Relaxed crystal structures

AlCrO3 (C2/m), relaxed in r2SCAN+U:
{"group": "C2/m", "cell": {"a": 12.121, "b": 2.986, "c": 5.721, "beta": 103.06}, "sites": [["Al", "4i", 0.0891, 0, 0.7981], ["Cr", "4i", 0.3425, 0, 0.6771], ["O", "4i", 0.159, 0, 0.1022], ["O", "4i", 0.4895, 0, 0.253], ["O", "4i", 0.8282, 0, 0.4266]]}

Al3CrO6 (C2/m), relaxed in r2SCAN+U:
{"group": "C2/m", "cell": {"a": 4.875, "b": 8.376, "c": 4.945, "beta": 109.49}, "sites": [["Cr", "2c", 0, 0, 0.5], ["Al", "2b", 0, 0.5, 0], ["Al", "4g", 0, 0.1696, 0], ["O", "4i", 0.2204, 0, 0.2253], ["O", "8j", 0.2454, 0.3419, 0.2087]]}

Al2O3 (C2/m), relaxed in r2SCAN+U:
{"group": "C2/m", "cell": {"a": 4.857, "b": 8.342, "c": 4.776, "beta": 109.55}, "sites": [["Al", "2c", 0, 0, 0.5], ["Al", "2b", 0, 0.5, 0], ["Al", "4g", 0, 0.171, 0], ["O", "4i", 0.2149, 0, 0.2385], ["O", "8j", 0.2478, 0.3437, 0.2169]]}
